Relaxed crystal structures

Pb3Mg3(TeO6)(PO4)2 (P321), relaxed in r2SCANh:
{"group": "P321", "cell": {"a": 8.412, "c": 5.203}, "sites": [["Pb", "3e", 0.4015, 0, 0], ["Mg", "3f", 0.7491, 0, 0.5], ["P", "2d", "1/3", "2/3", 0.5469], ["Te", "1a", 0, 0, 0], ["O", "2d", "1/3", "2/3", 0.2542], ["O", "6g", 0.0883, 0.2125, 0.2138], ["O", "6g", 0.1967, 0.7213, 0.6569]]}

PbCuAsO4 (P-1), relaxed in r2SCANh:
{"group": "P-1", "cell": {"a": 4.849, "b": 5.845, "c": 8.065, "alpha": 77.68, "beta": 75.59, "gamma": 83.94}, "sites": [["Pb", "2i", 0.0591, 0.2939, 0.3243], ["Cu", "2i", 0.3763, 0.8064, 0.9954], ["As", "2i", 0.4262, 0.1984, 0.684], ["O", "2i", 0.2251, 0.3704, 0.5601], ["O", "2i", 0.2439, 0.9628, 0.8054], ["O", "2i", 0.2693, 0.9052, 0.4371], ["O", "2i", 0.4956, 0.3639, 0.8166]]}

PbCuAsO4 (P-1), relaxed in HSEsol:
{"group": "P-1", "cell": {"a": 4.827, "b": 5.793, "c": 8.138, "alpha": 77.16, "beta": 76.98, "gamma": 84.12}, "sites": [["Pb", "2i", 0.0532, 0.2967, 0.3285], ["Cu", "2i", 0.3794, 0.8029, 0.9946], ["As", "2i", 0.4345, 0.1956, 0.6809], ["O", "2i", 0.2275, 0.3702, 0.5591], ["O", "2i", 0.2586, 0.9559, 0.7999], ["O", "2i", 0.2661, 0.9059, 0.4387], ["O", "2i", 0.5091, 0.3615, 0.8104]]}

K2PbO3 (Cmc21), relaxed in r2SCANh:
{"group": "Cmc2_1", "cell": {"a": 10.602, "b": 6.965, "c": 5.977}, "sites": [["K", "8b", 0.1627, 0.1378, 0], ["Pb", "4a", 0, 0.401, 0.4683], ["O", "4a", 0, 0.1266, 0.36], ["O", "8b", 0.1323, 0.4659, 0.7331]]}

Rb2PbO3 (Cmc21), relaxed in r2SCANh:
{"group": "Cmc2_1", "cell": {"a": 10.897, "b": 7.405, "c": 6.018}, "sites": [["Rb", "8b", 0.162, 0.1427, 0], ["Pb", "4a", 0, 0.407, 0.4743], ["O", "4a", 0, 0.1402, 0.4035], ["O", "8b", 0.1287, 0.521, 0.234]]}

PbMoO4 (I41/a), relaxed in r2SCANh:
{"group": "I4_1/a", "origin": 2, "cell": {"a": 5.447, "c": 12.048}, "sites": [["Pb", "4a", 0, 0.25, 0.125], ["Mo", "4b", 0, 0.25, 0.625], ["O", "16f", 0.1376, 0.0169, 0.706]]}

Cs2PbO2 (P-1), relaxed in r2SCANh:
{"group": "P-1", "cell": {"a": 7.835, "b": 8.119, "c": 10.923, "alpha": 77.05, "beta": 70.76, "gamma": 61.38}, "sites": [["Cs", "2i", -0.0007, 0.2456, 0.4959], ["Cs", "2i", 0.0157, 0.05, 0.1745], ["Cs", "2i", 0.4651, 0.9309, 0.8581], ["Cs", "2i", 0.4933, 0.4389, 0.8171], ["Pb", "2i", 0.0397, 0.5576, 0.1209], ["Pb", "2i", 0.4957, 0.1952, 0.5282], ["O", "2i", 0.1875, 0.3194, 0.9923], ["O", "2i", 0.2102, 0.707, 0.0211], ["O", "2i", 0.2917, 0.916, 0.3601], ["O", "2i", 0.3367, 0.0144, 0.619]]}

Pb3Zn3WO6(PO4)2 (P321), relaxed in r2SCANh:
{"group": "P321", "cell": {"a": 8.4, "c": 5.152}, "sites": [["Pb", "3e", 0.4032, 0, 0], ["Zn", "3f", 0.7479, 0, 0.5], ["W", "1a", 0, 0, 0], ["P", "2d", "1/3", "2/3", 0.5517], ["O", "2d", "1/3", "2/3", 0.2574], ["O", "6g", 0.0899, 0.2141, 0.2138], ["O", "6g", 0.1975, 0.722, 0.6669]]}

Pb3Zn3(TeO6)(PO4)2 (P321), relaxed in r2SCANh:
{"group": "P321", "cell": {"a": 8.393, "c": 5.182}, "sites": [["Pb", "3e", 0.4048, 0, 0], ["Zn", "3f", 0.7502, 0, 0.5], ["P", "2d", "1/3", "2/3", 0.4531], ["Te", "1a", 0, 0, 0], ["O", "2d", "1/3", "2/3", 0.7461], ["O", "6g", 0.0922, 0.2156, 0.789], ["O", "6g", 0.2017, 0.7279, 0.3395]]}

LiPbP3O9 (P-1), relaxed in r2SCANh:
{"group": "P-1", "cell": {"a": 6.777, "b": 7.259, "c": 7.426, "alpha": 83.63, "beta": 79.55, "gamma": 82.07}, "sites": [["Li", "2i", 0.0401, 0.1742, 0.1734], ["Pb", "2i", 0.4746, 0.7697, 0.8478], ["P", "2i", 0.0854, 0.613, 0.216], ["P", "2i", 0.2663, 0.8412, 0.4392], ["P", "2i", 0.3493, 0.2811, 0.7722], ["O", "2i", 0.1261, 0.7455, 0.0489], ["O", "2i", 0.1418, 0.41, 0.2024], ["O", "2i", 0.1495, 0.3524, 0.6938], ["O", "2i", 0.1793, 0.668, 0.3819], ["O", "2i", 0.2048, 0.8485, 0.641], ["O", "2i", 0.233, 0.0089, 0.3108], ["O", "2i", 0.3249, 0.1139, 0.9072], ["O", "2i", 0.4335, 0.4331, 0.8421], ["O", "2i", 0.4927, 0.2265, 0.5847]]}

PbBPO5 (P3121), relaxed in r2SCANh:
{"group": "P3_121", "cell": {"a": 6.916, "c": 6.863}, "sites": [["Pb", "3a", 0.3896, 0, "1/3"], ["B", "3a", 0.902, 0, "1/3"], ["P", "3b", 0.4005, 0, "5/6"], ["O", "3b", 0.9566, 0, "5/6"], ["O", "6c", 0.1381, 0.5821, 0.3097], ["O", "6c", 0.1468, 0.3324, 0.0396]]}
